Relaxed structures from a DFT study of one impact of a neutral 75 eV Ar atom on a free monolayer of h-BN; incident along the normal, aimed at a point 0.1 Å from the highest B atom, on a line that passes 0.10 Å from B at the top and 1.38 Å from N at the top

They can include metastable forms, forms that only their symmetry keeps from distorting, and reference structures, such as a clean host or a free molecule. Many lattices were held, and may come from another functional. Learned potentials proposed many of the starting structures, and made any amorphous part.

A slab (75 B and 75 N atoms), relaxed in r2SCAN:
150
Lattice="18.7539 -10.8276 0 0 21.6552 0 0 0 14" pbc="T T F"
N 17.504 -10.106 2.026
B 16.254 -9.384 2.027
N 13.753 -7.94 2.026
N 16.254 -7.94 2.026
B 12.503 -7.219 2.026
B 15.003 -7.218 2.026
B 17.504 -7.219 2.026
N 10.002 -5.775 2.026
N 12.503 -5.775 2.026
N 15.004 -5.775 2.026
N 17.504 -5.775 2.026
B 8.751 -5.053 2.027
B 11.252 -5.053 2.026
B 13.753 -5.053 2.026
B 16.254 -5.053 2.027
N 6.251 -3.609 2.026
N 8.752 -3.609 2.026
N 11.253 -3.609 2.026
N 13.753 -3.609 2.026
N 16.254 -3.609 2.026
B 5.001 -2.887 2.027
B 7.502 -2.887 2.027
B 10.002 -2.888 2.026
B 12.503 -2.887 2.027
B 15.003 -2.888 2.026
B 17.504 -2.887 2.027
N 2.501 -1.444 2.025
N 5.001 -1.444 2.026
N 7.502 -1.444 2.026
N 10.002 -1.444 2.025
N 12.503 -1.444 2.026
N 15.003 -1.444 2.025
N 17.504 -1.444 2.026
B 1.25 -0.722 2.027
B 3.751 -0.722 2.026
B 6.251 -0.723 2.027
B 8.752 -0.722 2.026
B 11.252 -0.722 2.027
B 13.753 -0.722 2.027
B 16.253 -0.722 2.026
N 1.25 0.722 2.026
N 3.751 0.722 2.026
N 6.251 0.721 2.026
N 8.752 0.722 2.026
N 11.253 0.722 2.026
N 13.753 0.722 2.026
N 16.253 0.722 2.026
B 0 1.444 2.027
B 2.5 1.443 2.027
B 5.001 1.443 2.026
B 7.502 1.443 2.026
B 10.003 1.443 2.027
B 12.503 1.444 2.027
B 15.003 1.443 2.027
B 17.504 1.443 2.026
N 0 2.887 2.025
N 2.501 2.887 2.026
N 5.001 2.887 2.026
N 7.502 2.887 2.026
N 10.002 2.887 2.026
N 12.503 2.887 2.025
N 15.003 2.887 2.026
N 17.504 2.887 2.026
B 1.25 3.609 2.026
B 3.751 3.609 2.026
B 6.251 3.609 2.026
B 8.752 3.609 2.026
B 11.252 3.609 2.026
B 13.753 3.609 2.026
B 16.253 3.609 2.026
N 1.25 5.053 2.026
N 3.751 5.053 2.026
N 6.251 5.053 2.026
N 8.752 5.053 2.026
N 11.253 5.053 2.026
N 13.753 5.053 2.026
N 16.253 5.053 2.026
B 0 5.774 2.027
B 2.5 5.775 2.027
B 5.001 5.775 2.026
B 7.502 5.775 2.026
B 10.003 5.775 2.027
B 12.503 5.774 2.027
B 15.003 5.775 2.027
B 17.504 5.775 2.026
N 0 7.218 2.026
N 2.501 7.218 2.026
N 5.001 7.218 2.026
N 7.502 7.218 2.026
N 10.002 7.218 2.026
N 12.503 7.218 2.026
N 15.003 7.218 2.026
N 17.504 7.218 2.026
B 1.25 7.94 2.027
B 3.751 7.94 2.026
B 6.251 7.941 2.027
B 8.752 7.94 2.026
B 11.252 7.94 2.027
B 13.753 7.94 2.027
B 16.253 7.94 2.026
N 1.25 9.384 2.026
N 3.751 9.384 2.025
N 6.251 9.384 2.026
N 8.752 9.384 2.025
N 11.252 9.384 2.026
N 13.753 9.384 2.026
N 16.253 9.384 2.025
B 0 10.105 2.027
B 2.5 10.106 2.026
B 5.001 10.106 2.027
B 7.502 10.106 2.027
B 10.002 10.106 2.026
B 12.503 10.105 2.027
B 15.003 10.106 2.026
B 17.504 10.106 2.027
N 0 11.549 2.026
N 2.501 11.549 2.026
N 5.001 11.549 2.026
N 7.502 11.549 2.026
N 10.002 11.549 2.026
N 12.503 11.549 2.026
N 15.003 11.549 2.026
B 1.25 12.271 2.026
B 3.751 12.271 2.027
B 6.251 12.271 2.027
B 8.751 12.271 2.027
B 11.252 12.271 2.026
B 13.753 12.271 2.026
N 1.25 13.715 2.026
N 3.751 13.715 2.026
N 6.251 13.715 2.025
N 8.752 13.715 2.026
N 11.253 13.715 2.026
B 0 14.437 2.026
B 2.501 14.437 2.026
B 5.001 14.437 2.026
B 7.502 14.437 2.026
B 10.002 14.437 2.026
N 0 15.88 2.026
N 2.501 15.881 2.026
N 5.001 15.88 2.026
N 7.502 15.88 2.026
B 1.25 16.602 2.026
B 3.751 16.602 2.027
B 6.251 16.602 2.027
N 1.25 18.046 2.026
N 3.751 18.046 2.026
B 0 18.768 2.027
B 2.501 18.768 2.026
N 0 20.212 2.026

A slab after an impact (74 B and 75 N atoms, net moment 1 μB), relaxed in r2SCAN:
149
Lattice="18.7539 -10.8276 0 0 21.6552 0 0 0 14" pbc="T T F"
N 1.221 0.875 1.574
N 18.645 9.322 1.63
N 2.627 20.105 1.567
B 18.711 -9.369 1.706
B 3.754 -0.716 1.699
N 3.75 0.719 1.735
B 2.508 1.437 1.698
B 17.494 10.134 1.724
B 0.022 18.747 1.736
B 2.496 18.721 1.722
N 17.475 -10.09 1.758
N 16.235 -7.932 1.817
N 18.733 -7.918 1.762
B 17.483 -7.206 1.806
N 5.007 -1.459 1.769
B 6.251 -0.729 1.813
N 6.247 0.716 1.816
B 4.998 1.44 1.788
N 2.491 2.895 1.76
N 4.995 2.884 1.811
B 1.239 3.616 1.78
B 3.745 3.609 1.803
N 1.241 5.058 1.835
N 15 7.215 1.848
N 17.5 7.211 1.786
B 16.251 7.937 1.796
N 16.244 9.383 1.771
B 14.994 10.109 1.811
N 14.986 11.553 1.82
B 16.229 12.281 1.798
N 1.251 18.014 1.782
N 3.763 18.015 1.79
B 5.005 18.752 1.802
B 14.988 -7.212 1.873
N 14.991 -5.77 1.91
N 17.49 -5.765 1.851
B 16.24 -5.048 1.906
B 18.744 -5.05 1.874
N 18.745 -3.609 1.94
B 7.5 -2.894 1.896
N 7.499 -1.451 1.867
B 8.747 -0.726 1.917
N 8.745 0.718 1.914
B 7.495 1.439 1.873
N 7.495 2.883 1.892
B 6.245 3.605 1.867
B 8.744 3.605 1.944
B 18.749 3.598 1.941
N 6.245 5.048 1.906
N 18.75 5.039 1.885
N 3.743 5.051 1.851
N 16.25 5.05 1.903
B 2.492 5.775 1.877
B 4.994 5.769 1.906
B 14.999 5.772 1.901
B 17.503 5.766 1.855
N 2.494 7.216 1.945
N 12.499 7.216 1.939
B 13.749 7.937 1.88
N 13.748 9.381 1.856
B 12.497 10.103 1.907
N 12.494 11.547 1.911
B 13.738 12.273 1.875
N 13.741 13.717 1.897
B 2.498 14.42 1.945
B 12.493 14.437 1.945
N 2.5 15.86 1.889
N 5.003 15.863 1.916
B 1.249 16.577 1.854
B 3.753 16.577 1.864
B 6.251 16.59 1.916
N 6.255 18.033 1.864
N 12.494 -5.775 1.968
B 11.245 -5.054 1.982
B 13.743 -5.051 1.954
N 8.748 -3.615 1.957
N 11.246 -3.611 1.988
N 13.743 -3.608 1.979
N 16.243 -3.607 1.957
B 9.996 -2.891 1.973
B 12.494 -2.886 1.988
B 14.993 -2.886 1.978
B 17.494 -2.887 1.961
N 9.996 -1.447 1.966
N 12.495 -1.443 1.993
N 14.994 -1.443 1.991
N 17.495 -1.445 1.985
B 11.245 -0.723 1.982
B 13.744 -0.72 1.994
B 16.245 -0.723 1.99
B 18.747 -0.727 1.989
N 11.245 0.721 1.981
N 13.746 0.723 1.996
N 16.245 0.719 1.992
N 18.747 0.716 1.992
B 9.995 1.441 1.955
B 12.495 1.444 1.991
B 14.997 1.443 1.991
B 17.497 1.438 1.986
N 9.995 2.884 1.969
N 12.496 2.887 1.991
N 14.998 2.887 1.981
N 17.497 2.881 1.967
B 11.245 3.607 1.983
B 13.748 3.608 1.978
B 16.249 3.606 1.952
N 8.746 5.048 1.966
N 11.247 5.05 1.98
N 13.75 5.052 1.956
B 7.495 5.769 1.952
B 9.996 5.77 1.978
B 12.498 5.772 1.959
N 4.995 7.212 1.96
N 7.495 7.212 1.978
N 9.997 7.213 1.981
B 1.243 7.936 1.958
B 3.745 7.935 1.968
B 6.245 7.934 1.978
B 8.746 7.933 1.985
B 11.247 7.935 1.959
N 1.243 9.379 1.986
N 3.745 9.378 1.992
N 6.247 9.376 1.993
N 8.749 9.376 1.991
N 11.249 9.379 1.956
B 2.494 10.099 1.991
B 4.997 10.097 1.995
B 7.498 10.097 1.994
B 9.998 10.1 1.977
N 2.496 11.541 1.992
N 4.998 11.539 1.997
N 7.498 11.54 1.997
N 9.998 11.543 1.98
B 1.245 12.261 1.985
B 3.747 12.26 1.99
B 6.248 12.26 1.995
B 8.748 12.262 1.991
B 11.246 12.268 1.956
N 1.245 13.704 1.966
N 3.749 13.702 1.973
N 6.25 13.703 1.986
N 8.748 13.706 1.991
N 11.246 13.712 1.969
B 5 14.421 1.96
B 7.499 14.427 1.983
B 9.996 14.432 1.983
N 7.499 15.871 1.966
N 9.997 15.876 1.985
B 8.747 16.597 1.971
